Relaxed point defects in Cu5Al25TeS39 (P1)

Each is one defect in a periodic cell, named by the atoms that it adds and removes. Nearby atoms may have rearranged, and its site needn't be the most stable one. Unless it was free, the lattice is the bulk crystal's, which may come from another functional.

Al in place of one S atom (Al26Cu5S38Te, charge +2, atomic moments summing to 0.4 μB), relaxed in r2SCAN+rVV10:
70
Lattice="0.0048 -0.0144 -10.3529 -0.0099 -11.7264 -0.0164 -11.7579 -0.0099 0.0055" pbc="T T T"
Al -0.005 -11.724 -10.363
Cu -2.391 -4.737 -10.353
Cu -4.687 -9.299 -10.32
Al -1.189 -8.1 -10.265
Al -10.54 -3.643 -10.266
Cu -7.022 -2.447 -10.321
S -9.979 -11.118 -9.073
S -1.77 -0.578 -9.051
S -6.559 -9.838 -9.041
S -2.876 -8.829 -8.967
S -11.193 -7.477 -8.972
S -4.198 -5.217 -9.003
S -0.581 -4.176 -9.038
S -8.773 -3.162 -8.995
S -5.262 -1.739 -9.001
Al -7.336 -7.531 -8.415
Al -10.553 -9.274 -7.879
Al -3.502 -6.995 -7.932
Al -1.144 -2.409 -7.866
Al -5.982 -11.734 -7.84
Al -8.274 -4.981 -7.826
S -4.158 -11.123 -6.56
S -8.731 -8.704 -6.628
S -5.339 -7.599 -6.571
S -2.971 -2.98 -6.568
S -11.113 -1.782 -6.551
S -7.719 -0.614 -6.585
S -0.513 -9.957 -6.541
S -1.781 -6.438 -6.484
S -6.521 -4.139 -6.521
S -10.093 -5.31 -6.425
Al -7.161 -2.317 -5.284
Al -3.703 -1.232 -5.255
Al -11.549 -11.694 -5.217
Cu -8.157 -10.547 -5.243
Al -4.765 -9.421 -5.166
Al -1.139 -8.214 -5.2
Al -9.404 -7.064 -5.189
Al -5.908 -5.82 -5.171
Al -2.371 -4.681 -5.171
Al -10.601 -3.514 -5.153
S -9.938 -11.056 -3.855
S -6.418 -10 -3.865
S -2.941 -8.747 -3.924
S -7.645 -6.481 -3.875
S -4.126 -5.274 -3.865
S -5.422 -1.829 -3.896
S -11.142 -7.691 -3.843
S -0.602 -4.146 -3.836
S -8.849 -2.919 -3.845
Te -1.698 -0.796 -3.701
Al -6.92 -8.263 -2.546
Al -9.342 -1.062 -2.541
Al -2.475 -10.427 -2.4
Al -11.739 -5.916 -2.444
Al -4.808 -3.553 -2.419
S -5.109 -7.601 -1.46
S -1.807 -6.507 -1.367
S -9.927 -5.252 -1.355
S -4.227 -11.112 -1.281
S -0.578 -9.883 -1.258
S -8.732 -8.747 -1.311
S -6.565 -4.266 -1.285
S -2.999 -2.923 -1.312
S -7.572 -0.601 -1.295
S -11.105 -1.772 -1.234
Al -8.194 -10.561 -0.124
Al -5.768 -6.004 -0.059
Cu -9.497 -7.096 -0.035
Al -3.624 -1.171 -0.05

Al in place of one S atom (Al26Cu5S38Te, charge -2, atomic moments summing to 0.3 μB), loosely relaxed in r2SCAN+rVV10:
70
Lattice="0.0048 -0.0144 -10.3529 -0.0099 -11.7264 -0.0164 -11.7579 -0.0099 0.0055" pbc="T T T"
Cu -4.853 -9.354 -10.295
Cu -2.385 -4.765 -10.312
Al -10.539 -3.626 -10.265
Al -11.75 -0.036 -10.315
Al -1.202 -8.138 -10.226
S -10.007 -11.145 -9.056
S -6.684 -9.949 -9.059
S -5.329 -1.893 -9.09
S -1.777 -0.659 -9.065
S -2.96 -8.85 -8.989
S -11.189 -7.558 -9.009
S -7.604 -6.509 -9.022
S -4.184 -5.291 -9.002
S -0.552 -4.199 -9.025
S -8.847 -2.928 -9.003
Al -5.788 -11.718 -7.942
Al -8.194 -4.72 -7.898
Al -10.494 -9.28 -7.821
Al -3.645 -7.072 -7.826
Al -1.178 -2.473 -7.817
Al -3.642 -10.836 -7.071
S -7.582 -0.598 -6.585
S -0.517 -9.981 -6.511
S -8.761 -8.78 -6.532
S -1.796 -6.547 -6.473
S -9.968 -5.31 -6.487
S -6.496 -4.098 -6.467
S -2.929 -3.06 -6.529
S -11.131 -1.801 -6.54
S -5.333 -7.589 -6.413
Al -3.712 -0.981 -5.431
Al -11.605 -11.732 -5.172
Cu -8.087 -10.571 -5.203
Al -4.607 -9.526 -5.204
Al -9.366 -7.129 -5.219
Al -5.912 -5.851 -5.154
Al -2.363 -4.753 -5.2
Al -10.558 -3.552 -5.195
Al -7.068 -2.242 -5.247
Al -1.198 -8.29 -5.12
S -9.939 -11.094 -3.893
S -11.144 -7.662 -3.862
S -0.565 -4.208 -3.889
S -8.834 -2.908 -3.879
S -5.342 -1.813 -3.878
S -6.349 -9.975 -3.836
S -7.676 -6.471 -3.849
S -4.111 -5.288 -3.848
S -2.895 -8.699 -3.707
Te -1.688 -0.879 -3.638
Al -9.375 -1.075 -2.573
Al -6.979 -8.296 -2.526
Al -4.767 -3.52 -2.479
Al -2.452 -10.496 -2.392
Al -11.728 -5.936 -2.431
S -8.862 -8.806 -1.427
S -9.946 -5.216 -1.361
S -6.551 -4.215 -1.392
S -7.622 -0.578 -1.361
S -5.255 -7.56 -1.336
S -1.779 -6.509 -1.321
S -2.969 -2.97 -1.303
S -4.198 -11.143 -1.232
S -0.588 -9.922 -1.21
S -11.115 -1.789 -1.24
Al -8.22 -10.529 -0.147
Cu -7.1 -2.418 -0.078
Cu -9.387 -7.042 -0.035
Al -5.901 -5.878 -0.009
Al -3.681 -1.247 -0.04

Al in place of one Te atom (Al26Cu5S39, charge +1), loosely relaxed in r2SCAN+rVV10:
70
Lattice="0.0048 -0.0144 -10.3529 -0.0099 -11.7264 -0.0164 -11.7579 -0.0099 0.0055" pbc="T T T"
Cu -2.335 -4.735 -10.354
Al -11.677 -11.653 -10.312
Al -1.186 -8.122 -10.264
Al -10.565 -3.563 -10.282
Cu -7.039 -2.392 -10.325
S -6.397 -10.013 -9.062
S -4.159 -5.276 -9.06
S -5.152 -1.818 -9.095
S -1.741 -0.522 -9.071
S -9.934 -11.141 -8.989
S -2.887 -8.887 -9.028
S -11.204 -7.556 -8.993
S -7.609 -6.51 -9.026
S -0.579 -4.086 -9.021
S -8.881 -2.864 -8.998
Al -3.549 -7.078 -7.942
Al -8.25 -4.708 -7.947
Al -5.874 -0.1 -7.854
Al -10.542 -9.288 -7.778
Al -1.232 -2.353 -7.833
S -3.109 -3.053 -6.706
S -7.652 -0.644 -6.583
S -8.79 -8.74 -6.527
S -5.218 -7.715 -6.47
S -1.764 -6.435 -6.547
S -10.028 -5.232 -6.494
S -6.517 -4.155 -6.511
S -4.076 -11.284 -6.428
S -0.578 -9.971 -6.426
S -11.415 -1.635 -6.3
Al -2.449 -4.687 -5.297
Al -7.182 -2.349 -5.277
Cu -8.129 -10.555 -5.242
Al -1.15 -8.162 -5.204
Al -9.375 -7.052 -5.236
Al -5.922 -5.941 -5.219
Al -10.604 -3.454 -5.218
Al -4.695 -9.506 -5.109
Al -3.653 -1.437 -5.118
Al -0.062 -11.558 -4.813
S -9.924 -11.036 -3.851
S -2.825 -8.888 -3.873
S -11.177 -7.496 -3.878
S -7.648 -6.48 -3.865
S -4.131 -5.285 -3.907
S -0.707 -3.986 -3.893
S -8.905 -2.907 -3.852
S -5.513 -1.829 -3.856
S -6.399 -10.022 -3.829
Al -1.885 -1.717 -3.265
Al -2.021 -10.653 -2.624
Al -9.348 -1.02 -2.558
Al -6.98 -8.297 -2.509
Al -4.835 -3.552 -2.53
Al -0.026 -5.828 -2.397
S -3.917 -11.163 -1.542
S -5.211 -7.579 -1.384
S -1.838 -6.498 -1.365
S -9.976 -5.163 -1.359
S -2.908 -2.867 -1.441
S -0.411 -9.848 -1.259
S -8.8 -8.803 -1.331
S -6.526 -4.177 -1.309
S -11.209 -1.699 -1.319
S -7.613 -0.582 -1.29
Al -8.126 -10.513 -0.054
Cu -4.665 -9.42 -0.107
Al -3.552 -1.08 -0.078
Cu -9.415 -7 -0.02
Al -5.893 -5.921 -0.021

Al in place of one Te atom (Al26Cu5S39, charge +3), loosely relaxed in r2SCAN+rVV10:
70
Lattice="0.0048 -0.0144 -10.3529 -0.0099 -11.7264 -0.0164 -11.7579 -0.0099 0.0055" pbc="T T T"
Al -5.834 -5.956 -10.353
Cu -4.731 -9.552 -10.315
Al -10.614 -3.637 -10.306
Al -1.069 -8.054 -10.143
S -10.058 -11.075 -9.116
S -0.628 -4.13 -9.056
S -8.91 -2.903 -9.077
S -1.814 -0.53 -9.057
S -6.496 -10.04 -8.961
S -2.861 -8.865 -9.024
S -11.113 -7.332 -9.003
S -7.574 -6.531 -9.044
S -4.156 -5.285 -9.007
S -5.215 -1.888 -9.038
Al -8.215 -4.708 -7.974
Al -10.521 -9.147 -7.945
Al -3.573 -7.09 -7.886
Al -1.196 -2.363 -7.874
Al -5.886 -0.148 -7.814
S -0.474 -9.985 -6.626
S -8.792 -8.807 -6.568
S -5.291 -7.731 -6.509
S -1.747 -6.514 -6.538
S -9.97 -5.29 -6.493
S -6.486 -4.158 -6.502
S -2.97 -2.945 -6.533
S -7.691 -0.703 -6.539
S -4.07 -11.287 -6.423
S -11.235 -1.77 -6.435
Al -10.686 -11.415 -5.756
Al -2.422 -4.756 -5.302
Cu -8.332 -10.635 -5.232
Al -4.761 -9.512 -5.16
Al -1.113 -8.278 -5.205
Al -9.354 -7.108 -5.238
Al -5.911 -5.956 -5.225
Al -10.508 -3.528 -5.208
Al -7.064 -2.365 -5.221
Al -3.401 -1.258 -4.957
S -2.843 -9.068 -3.991
S -6.479 -10.086 -3.902
S -11.152 -7.616 -3.884
S -7.634 -6.526 -3.863
S -4.105 -5.348 -3.908
S -0.657 -4.095 -3.898
S -8.844 -2.899 -3.83
S -5.335 -1.834 -3.833
S -10.121 -10.971 -3.709
Al -1.633 -1.961 -2.962
Al -6.999 -8.372 -2.563
Al -9.393 -1.032 -2.6
Al -4.808 -3.617 -2.528
Al -0.037 -5.946 -2.45
Al -2.987 -9.241 -1.703
S -4.117 -11.205 -1.508
S -5.167 -7.707 -1.389
S -1.883 -6.613 -1.374
S -10.015 -5.176 -1.434
S -11.392 -1.658 -1.442
S -0.727 -9.748 -1.277
S -8.79 -8.827 -1.331
S -6.517 -4.266 -1.343
S -2.961 -2.939 -1.33
S -7.68 -0.651 -1.293
Al -0.13 -11.544 -0.051
Al -8.13 -10.564 -0.077
Cu -9.334 -6.963 -0.1
Cu -2.388 -4.818 -0.007
Cu -7.031 -2.46 -0.004
Al -3.655 -1.069 -0.025

Al in place of one Te atom (Al26Cu5S39, charge -1), loosely relaxed in r2SCAN+rVV10:
70
Lattice="0.0048 -0.0144 -10.3529 -0.0099 -11.7264 -0.0164 -11.7579 -0.0099 0.0055" pbc="T T T"
Al -10.555 -3.589 -10.33
Cu -7.002 -2.379 -10.338
Cu -4.804 -9.257 -10.216
Al -1.201 -8.096 -10.24
S -7.583 -6.521 -9.055
S -4.134 -5.242 -9.066
S -0.581 -4.154 -9.108
S -8.844 -2.935 -9.054
S -1.755 -0.587 -9.092
S -9.995 -11.144 -9.043
S -2.898 -8.835 -8.969
S -11.202 -7.569 -8.97
S -5.176 -1.847 -9.023
S -6.566 -9.975 -8.93
Al -3.545 -7.033 -7.906
Al -8.237 -4.747 -7.948
Al -1.143 -2.417 -7.88
Al -10.586 -9.332 -7.764
Al -5.91 -0.094 -7.846
S -2.981 -3.037 -6.655
S -11.101 -1.798 -6.615
S -7.676 -0.674 -6.586
S -4.121 -11.228 -6.489
S -8.797 -8.784 -6.549
S -5.241 -7.682 -6.474
S -1.763 -6.519 -6.479
S -9.987 -5.308 -6.505
S -6.508 -4.173 -6.511
S -0.542 -10.103 -6.412
Al -2.376 -4.71 -5.268
Al -10.593 -3.519 -5.253
Al -7.165 -2.358 -5.274
Cu -8.119 -10.584 -5.241
Al -1.152 -8.324 -5.164
Al -9.381 -7.124 -5.237
Al -5.907 -5.929 -5.193
Al -4.692 -9.486 -5.123
Al -3.552 -1.307 -5.089
Al -11.677 -0.225 -4.919
S -9.911 -11.077 -3.903
S -11.158 -7.613 -3.871
S -7.654 -6.505 -3.872
S -4.114 -5.266 -3.907
S -0.623 -4.107 -3.924
S -8.895 -2.929 -3.871
S -5.478 -1.82 -3.909
S -6.394 -10.005 -3.842
S -2.877 -8.929 -3.844
Al -1.723 -1.149 -3.375
Al -9.345 -1.023 -2.578
Al -6.979 -8.304 -2.497
Al -0.011 -5.876 -2.469
Al -4.763 -3.491 -2.548
Al -2.407 -10.726 -2.354
S -2.874 -2.757 -1.523
S -5.234 -7.55 -1.355
S -1.821 -6.486 -1.375
S -9.969 -5.215 -1.387
S -8.813 -8.822 -1.343
S -6.477 -4.138 -1.348
S -11.171 -1.714 -1.319
S -7.612 -0.576 -1.291
S -4.272 -11.024 -1.193
S -0.588 -9.83 -1.235
Cu -2.389 -4.629 -0.117
Al -3.624 -1.096 -0.08
Al -11.753 -11.644 -0.02
Al -8.162 -10.528 -0.045
Cu -9.42 -7.025 -0.014
Al -5.875 -5.867 -0.028

Al in place of one Te atom (Al26Cu5S39, charge -3), relaxed in r2SCAN+rVV10:
70
Lattice="0.0048 -0.0144 -10.3529 -0.0099 -11.7264 -0.0164 -11.7579 -0.0099 0.0055" pbc="T T T"
Cu -4.773 -9.34 -10.321
Al -1.207 -8.194 -10.301
Cu -2.35 -4.785 -10.346
Al -10.513 -3.637 -10.28
S -10.017 -11.114 -9.073
S -11.212 -7.566 -9.053
S -7.581 -6.497 -9.054
S -0.534 -4.195 -9.061
S -1.742 -0.622 -9.074
S -6.574 -9.97 -9.015
S -2.931 -8.816 -9.003
S -4.172 -5.244 -9.025
S -8.809 -2.94 -9.025
S -5.222 -1.774 -9.025
Al -3.543 -7.024 -7.892
Al -8.201 -4.733 -7.899
Al -10.604 -9.284 -7.789
Al -1.107 -2.443 -7.838
Al -5.926 -0.029 -7.814
S -8.792 -8.775 -6.575
S -2.941 -2.927 -6.616
S -11.138 -1.767 -6.55
S -7.693 -0.646 -6.564
S -4.159 -11.13 -6.529
S -0.564 -9.969 -6.506
S -5.264 -7.633 -6.475
S -1.79 -6.432 -6.483
S -9.959 -5.297 -6.482
S -6.493 -4.129 -6.472
Cu -8.26 -10.592 -5.191
Al -1.194 -8.273 -5.219
Al -9.384 -7.137 -5.24
Al -5.883 -5.885 -5.176
Al -2.382 -4.596 -5.248
Al -10.578 -3.477 -5.237
Al -7.086 -2.276 -5.213
Al -4.703 -9.448 -5.147
Al -3.071 -0.983 -4.931
Al -0.401 -0.203 -4.812
S -10.12 -11.152 -3.966
S -6.438 -9.971 -3.881
S -2.913 -8.833 -3.87
S -11.146 -7.69 -3.887
S -7.653 -6.492 -3.881
S -4.105 -5.218 -3.887
S -0.544 -4.25 -3.907
S -8.86 -2.917 -3.868
S -5.348 -1.762 -3.94
Al -1.59 -1.619 -3.079
Al -2.36 -10.975 -2.769
Al -9.42 -1.018 -2.631
Al -6.983 -8.295 -2.514
Al -11.717 -5.983 -2.462
Al -4.762 -3.415 -2.55
S -8.826 -8.811 -1.378
S -5.248 -7.542 -1.358
S -1.79 -6.526 -1.376
S -9.94 -5.227 -1.391
S -6.49 -4.121 -1.364
S -7.665 -0.561 -1.354
S -4.145 -11.067 -1.304
S -0.651 -9.922 -1.308
S -2.953 -2.933 -1.274
S -11.117 -1.788 -1.225
Al -8.198 -10.533 -0.085
Al -3.62 -1.085 -0.063
Al -0.028 -11.651 -0.047
Cu -9.398 -7.028 -0.028
Al -5.878 -5.843 -0.038
Cu -7.021 -2.326 -0.02

Al in place of one Te atom (Al26Cu5S39, charge +2, atomic moments summing to 0.4 μB), loosely relaxed in r2SCAN+rVV10:
70
Lattice="0.0048 -0.0144 -10.3529 -0.0099 -11.7264 -0.0164 -11.7579 -0.0099 0.0055" pbc="T T T"
Cu -4.739 -9.536 -10.325
Al -5.842 -5.945 -10.346
Al -10.619 -3.634 -10.317
Cu -7.038 -2.458 -10.345
Al -1.054 -8.085 -10.151
S -10.069 -11.101 -9.14
S -0.622 -4.15 -9.063
S -8.925 -2.901 -9.062
S -1.797 -0.558 -9.07
S -6.5 -10.056 -8.975
S -2.864 -8.872 -9.034
S -11.095 -7.407 -8.988
S -7.579 -6.526 -9.043
S -4.151 -5.284 -9.011
S -5.212 -1.884 -9.039
Al -8.238 -4.714 -7.967
Al -10.538 -9.217 -7.867
Al -3.558 -7.089 -7.892
Al -1.188 -2.391 -7.86
Al -5.876 -0.148 -7.802
S -0.539 -9.952 -6.591
S -8.768 -8.763 -6.553
S -5.281 -7.734 -6.516
S -1.752 -6.486 -6.543
S -9.986 -5.287 -6.493
S -6.5 -4.168 -6.507
S -3.006 -2.949 -6.546
S -7.66 -0.684 -6.515
S -4.056 -11.273 -6.412
S -11.352 -1.784 -6.353
Al -10.533 -11.369 -5.917
Al -2.439 -4.744 -5.304
Cu -8.253 -10.579 -5.186
Al -1.128 -8.264 -5.215
Al -9.353 -7.095 -5.232
Al -5.916 -5.964 -5.232
Al -10.537 -3.521 -5.224
Al -7.063 -2.366 -5.228
Al -4.739 -9.496 -5.142
Al -3.395 -1.264 -4.963
S -2.868 -8.972 -3.963
S -6.429 -10.069 -3.858
S -11.158 -7.601 -3.887
S -7.63 -6.511 -3.855
S -4.119 -5.343 -3.905
S -0.674 -4.112 -3.888
S -8.851 -2.906 -3.853
S -10.141 -10.986 -3.764
S -5.336 -1.835 -3.835
Al -1.617 -1.981 -2.981
Al -9.4 -1.009 -2.652
Al -6.992 -8.352 -2.55
Al -4.817 -3.611 -2.525
Al -0.035 -5.948 -2.439
Al -2.975 -9.29 -1.691
S -4.133 -11.228 -1.503
S -11.385 -1.683 -1.462
S -5.182 -7.678 -1.37
S -1.863 -6.609 -1.351
S -10.007 -5.186 -1.426
S -0.717 -9.772 -1.296
S -8.789 -8.828 -1.34
S -6.522 -4.249 -1.33
S -2.959 -2.946 -1.342
S -7.702 -0.66 -1.303
Al -0.113 -11.564 -0.078
Al -8.153 -10.574 -0.084
Cu -9.337 -6.98 -0.094
Cu -2.381 -4.81 -0.014
Al -3.641 -1.082 -0.023

Al in place of one Te atom (Al26Cu5S39, charge -2, atomic moments summing to 0.3 μB), loosely relaxed in r2SCAN+rVV10:
70
Lattice="0.0048 -0.0144 -10.3529 -0.0099 -11.7264 -0.0164 -11.7579 -0.0099 0.0055" pbc="T T T"
Cu -4.798 -9.282 -10.255
Al -1.204 -8.134 -10.26
Al -10.532 -3.61 -10.305
S -10.005 -11.126 -9.06
S -7.581 -6.512 -9.051
S -0.557 -4.18 -9.084
S -1.754 -0.606 -9.08
S -6.577 -9.97 -8.969
S -2.914 -8.828 -8.98
S -11.204 -7.555 -9.006
S -4.159 -5.25 -9.035
S -8.823 -2.944 -9.036
S -5.208 -1.816 -9.015
Al -3.55 -7.034 -7.893
Al -8.222 -4.746 -7.919
Al -1.126 -2.434 -7.867
Al -10.581 -9.299 -7.785
Al -5.929 -0.064 -7.835
S -8.786 -8.773 -6.562
S -2.966 -3 -6.644
S -11.104 -1.789 -6.608
S -7.688 -0.66 -6.574
S -4.146 -11.18 -6.515
S -0.548 -10.028 -6.48
S -5.256 -7.664 -6.465
S -1.777 -6.485 -6.48
S -9.979 -5.304 -6.491
S -6.498 -4.154 -6.493
Al -2.373 -4.664 -5.252
Cu -8.163 -10.577 -5.221
Al -1.168 -8.304 -5.19
Al -9.382 -7.129 -5.236
Al -5.898 -5.907 -5.18
Al -10.593 -3.497 -5.239
Al -7.132 -2.323 -5.249
Al -4.694 -9.47 -5.129
Al -3.386 -1.189 -5.056
Al -0.088 -0.188 -4.939
S -9.988 -11.1 -3.942
S -6.405 -9.992 -3.851
S -11.148 -7.667 -3.878
S -7.653 -6.502 -3.871
S -4.112 -5.241 -3.896
S -0.581 -4.189 -3.911
S -8.88 -2.918 -3.867
S -5.412 -1.799 -3.929
S -2.887 -8.897 -3.85
Al -1.636 -1.281 -3.326
Al -9.385 -1.016 -2.6
Al -2.384 -10.815 -2.488
Al -6.981 -8.3 -2.5
Al -11.744 -5.939 -2.467
Al -4.767 -3.46 -2.53
S -8.821 -8.819 -1.359
S -5.242 -7.541 -1.354
S -1.806 -6.507 -1.372
S -9.957 -5.224 -1.389
S -6.504 -4.135 -1.359
S -2.931 -2.857 -1.381
S -0.609 -9.867 -1.254
S -11.136 -1.753 -1.264
S -7.63 -0.567 -1.327
S -4.227 -11.043 -1.226
Al -8.179 -10.534 -0.068
Al -3.63 -1.108 -0.07
Al -0.011 -11.653 -0.034
Cu -9.406 -7.026 -0.021
Al -5.88 -5.85 -0.031
Cu -2.383 -4.7 -0.049
Cu -7.016 -2.346 -0.002

Al in place of one Cu atom (Al26Cu4S39Te, charge +2), loosely relaxed in r2SCAN+rVV10:
70
Lattice="0.0048 -0.0144 -10.3529 -0.0099 -11.7264 -0.0164 -11.7579 -0.0099 0.0055" pbc="T T T"
Al -11.717 -11.748 -10.338
Al -4.773 -9.359 -10.31
Al -1.15 -8.098 -10.308
Al -5.924 -5.822 -10.299
Cu -2.359 -4.748 -10.346
Al -10.531 -3.625 -10.282
Cu -7.033 -2.422 -10.346
Al -3.564 -1.266 -10.338
S -9.966 -11.127 -9.04
S -6.525 -9.97 -9.024
S -2.966 -8.828 -9.025
S -11.22 -7.522 -9.007
S -7.606 -6.537 -9.016
S -4.166 -5.245 -9.017
S -0.551 -4.189 -9.034
S -8.836 -2.932 -9.006
S -5.23 -1.836 -9.004
S -1.746 -0.587 -9.035
Al -8.23 -4.739 -7.903
Al -1.114 -2.434 -7.857
Al -10.515 -9.251 -7.834
Al -3.59 -6.992 -7.838
Al -5.944 -0.114 -7.818
S -4.145 -11.145 -6.555
S -0.551 -9.97 -6.556
S -2.957 -3.006 -6.585
S -8.763 -8.78 -6.548
S -5.303 -7.664 -6.479
S -1.767 -6.473 -6.522
S -9.982 -5.316 -6.483
S -6.489 -4.139 -6.486
S -11.1 -1.795 -6.548
S -7.686 -0.634 -6.544
Al -3.678 -1.253 -5.279
Al -11.545 -11.696 -5.238
Cu -8.161 -10.559 -5.196
Al -1.12 -8.23 -5.198
Al -9.371 -7.124 -5.226
Al -5.909 -5.886 -5.169
Al -2.364 -4.72 -5.198
Al -10.562 -3.555 -5.191
Al -7.133 -2.33 -5.243
Al -4.75 -9.431 -5.138
S -2.921 -8.759 -3.89
S -11.143 -7.658 -3.859
S -4.117 -5.289 -3.868
S -0.59 -4.17 -3.894
S -5.375 -1.808 -3.886
S -9.961 -11.082 -3.849
S -6.386 -10.038 -3.814
S -7.649 -6.496 -3.845
S -8.843 -2.937 -3.845
Te -1.687 -0.834 -3.703
Al -7.059 -8.323 -2.556
Al -9.357 -1.08 -2.552
Al -2.387 -10.445 -2.46
Al -4.75 -3.537 -2.458
Al -11.747 -5.908 -2.449
S -1.83 -6.512 -1.377
S -9.953 -5.215 -1.384
S -6.544 -4.193 -1.371
S -8.851 -8.811 -1.349
S -5.275 -7.611 -1.294
S -2.947 -2.924 -1.32
S -11.127 -1.769 -1.252
S -7.58 -0.591 -1.322
S -4.174 -11.104 -1.249
S -0.565 -9.906 -1.247
Al -8.231 -10.563 -0.137
Cu -9.414 -7.003 -0.021

One interstitial Cu atom (Al50Cu11S78Te2, charge +1), relaxed in r2SCAN+rVV10:
141
Lattice="-0.0147 -11.712 10.3365 -11.7531 -0.0243 -10.3474 -0.0051 -11.7407 -10.3694" pbc="T T T"
S -11.116 -13.543 -16.925
Al -10.565 -15.295 -15.563
Al -11.548 -11.723 -15.587
Cu -8.136 -10.646 -15.505
S -8.851 -14.67 -14.214
S -9.97 -11.102 -14.194
S -6.393 -10.025 -14.167
S -11.151 -7.667 -14.205
Al -9.363 -12.814 -12.902
Al -11.757 -17.657 -12.815
Al -6.972 -8.308 -12.821
Al -11.746 -5.923 -12.781
S -9.964 -16.938 -11.76
S -6.539 -15.899 -11.732
S -7.597 -12.322 -11.685
S -8.828 -8.837 -11.722
S -9.945 -5.225 -11.734
S -11.141 -13.498 -11.612
S -4.214 -11.153 -11.62
Al -11.756 -23.453 -10.359
Cu -9.449 -18.765 -10.449
Cu -7.017 -14.115 -10.352
Al -3.624 -12.938 -10.41
Al -8.156 -10.543 -10.439
Cu -9.37 -7.031 -10.39
Al -5.885 -5.886 -10.36
Al -10.552 -15.339 -10.299
Al -11.738 -11.719 -10.333
Cu -4.754 -9.337 -10.295
Al -10.531 -3.622 -10.28
S -9.99 -22.856 -9.066
S -7.638 -18.182 -9.122
S -1.768 -12.319 -9.065
S -9.981 -11.122 -9.051
S -11.209 -19.241 -9.042
S -4.19 -16.972 -9.016
S -8.843 -14.649 -9.032
S -5.226 -13.558 -8.996
S -6.56 -9.946 -8.998
S -2.9 -8.858 -8.981
S -11.184 -7.519 -9.027
S -7.585 -6.529 -9.028
S -8.836 -2.929 -9.007
Al -10.572 -20.993 -7.886
Al -8.235 -16.425 -7.895
Al -1.139 -14.152 -7.895
Al -5.994 -11.782 -7.902
Al -3.57 -7.056 -7.909
Al -8.209 -4.743 -7.923
Cu -7.083 -19.924 -7.782
Al -10.504 -9.247 -7.847
S -2.964 -14.724 -6.6
S -11.123 -13.521 -6.564
S -7.693 -12.375 -6.556
S -4.173 -11.143 -6.557
S -8.854 -20.55 -6.487
S -5.252 -19.377 -6.476
S -9.991 -17.032 -6.497
S -6.489 -15.863 -6.497
S -0.549 -9.969 -6.538
S -8.77 -8.781 -6.538
S -5.285 -7.662 -6.486
S -1.778 -6.469 -6.509
S -9.967 -5.306 -6.487
S -6.485 -4.146 -6.483
S -7.686 -0.657 -6.54
Al -7.14 -14.047 -5.252
Al -3.702 -12.958 -5.304
Al -9.392 -18.81 -5.197
Al -5.916 -17.6 -5.16
Al -2.372 -16.437 -5.221
Al -10.579 -15.265 -5.197
Al -11.546 -11.688 -5.234
Cu -8.153 -10.568 -5.197
Al -1.151 -8.224 -5.19
Al -9.364 -7.122 -5.226
Al -5.901 -5.909 -5.177
Al -2.363 -4.72 -5.199
Al -7.123 -2.344 -5.239
Al -4.742 -21.188 -5.124
Al -4.755 -9.428 -5.142
S -2.923 -20.503 -3.896
S -7.655 -18.219 -3.862
S -4.115 -17.002 -3.885
S -0.594 -15.897 -3.913
S -8.857 -14.657 -3.855
S -5.385 -13.541 -3.903
S -2.923 -8.782 -3.882
S -11.142 -7.652 -3.863
S -7.651 -6.487 -3.857
S -4.117 -5.269 -3.878
S -0.584 -4.168 -3.889
S -5.374 -1.807 -3.888
S -9.959 -11.084 -3.848
S -6.394 -10.014 -3.819
Te -1.703 -12.551 -3.735
Al -9.377 -12.798 -2.554
Al -4.758 -15.26 -2.454
Al -6.981 -8.285 -2.512
Al -4.737 -3.527 -2.453
Al -2.474 -22.195 -2.398
Al -2.459 -10.468 -2.392
S -5.234 -19.286 -1.356
S -1.826 -18.248 -1.387
S -6.55 -15.894 -1.368
S -8.832 -8.81 -1.38
S -5.225 -7.569 -1.353
S -1.817 -6.527 -1.366
S -0.595 -21.626 -1.268
S -2.956 -14.67 -1.317
S -11.147 -13.491 -1.258
S -7.607 -12.309 -1.332
S -4.213 -11.152 -1.279
S -0.58 -9.903 -1.258
S -2.944 -2.934 -1.303
Al -3.612 -12.927 -0.057
Al -8.206 -10.534 -0.123
Al -5.839 -5.854 -0.058
Cu -2.39 -16.486 0.002
Cu -7.032 -14.109 0.002
Cu -4.689 -9.315 0.017
Cu -2.377 -4.753 0.01
Al -1.226 -19.828 0.087
Al -1.183 -8.106 0.099
S -4.193 -16.967 1.335
S -0.566 -15.901 1.305
S -5.232 -13.541 1.348
S -1.773 -12.302 1.295
S -6.517 -9.981 1.293
S -0.557 -4.175 1.316
S -2.887 -8.843 1.369
Al -3.521 -7.024 2.42
Al -1.143 -14.136 2.464
Al -5.975 -11.801 2.496
S -2.966 -14.714 3.755
S -4.156 -11.132 3.802
S -0.542 -9.953 3.801
S -1.773 -6.457 3.852
Al -3.693 -12.959 5.058
Al -1.132 -8.225 5.161
Te -1.701 -12.534 6.621
